Relaxed point defects in Ta7C6Sn2Na (R3m)

Each is one defect in a periodic cell, named by the atoms that it adds and removes. Nearby atoms may have rearranged, and its site needn't be the most stable one. Unless it was free, the lattice is the bulk crystal's, which may come from another functional.

One interstitial H atom (C24HNa4Sn8Ta28), relaxed in r2SCAN with the lattice free:
65
Lattice="-3.1743 -5.498 0 0 10.996 0 0 18.3268 -25.4378" pbc="T T T"
Ta -3.173 12.828 -25.425
Ta -1.587 15.575 -25.425
Ta -1.587 21.074 -25.413
Ta -0.001 23.824 -25.425
C -3.174 14.66 -24.143
C -1.587 17.409 -24.141
C -3.174 20.158 -24.143
C -1.587 22.907 -24.143
Ta -3.173 10.994 -22.882
Ta -1.587 13.743 -22.883
Ta -1.587 19.242 -22.882
Ta 0 21.99 -22.882
C -3.173 12.828 -21.57
C -1.587 15.575 -21.57
C -1.587 21.074 -21.57
C 0 23.824 -21.57
Ta -3.173 9.162 -20.268
Ta -1.587 11.909 -20.268
Ta -1.587 17.409 -20.268
Ta -0.001 20.158 -20.268
C -3.173 10.994 -18.992
C -1.587 13.743 -18.993
C -1.587 19.242 -18.992
C 0 21.99 -18.992
Ta -1.587 15.577 -17.816
Ta -3.173 18.325 -17.816
Ta 0 18.325 -17.816
Ta -1.587 21.074 -17.814
Sn -3.17 9.164 -15.432
Sn -1.587 11.907 -15.432
Sn -1.587 17.409 -15.435
Sn -0.003 20.16 -15.432
Na -3.149 12.842 -12.824
Na -0.024 12.842 -12.824
Na -1.587 15.547 -12.824
Na -1.587 10.078 -12.729
Sn -1.587 6.413 -10.289
Sn -3.162 3.657 -10.02
Sn -1.587 11.925 -10.02
Sn -0.012 14.653 -10.02
H -1.587 6.413 -8.194
Ta -1.587 2.747 -7.605
Ta -1.587 8.256 -7.606
Ta -3.164 10.989 -7.606
Ta -0.009 10.989 -7.606
C -3.171 1.833 -6.42
C -1.587 4.577 -6.42
C -1.587 10.078 -6.41
C -0.002 12.829 -6.42
Ta -3.172 3.662 -5.144
Ta -1.587 6.413 -5.126
Ta -1.587 11.913 -5.144
Ta -0.002 14.659 -5.144
C -1.587 2.747 -3.851
C -3.172 -0.003 -3.843
C -1.587 8.247 -3.843
C -0.001 10.993 -3.843
Ta -1.587 10.078 -2.552
Ta -3.172 1.832 -2.539
Ta -0.001 1.832 -2.539
Ta -1.587 4.578 -2.539
C -3.173 -1.834 -1.274
C -1.587 0.914 -1.274
C -1.587 6.413 -1.274
C 0 9.162 -1.274
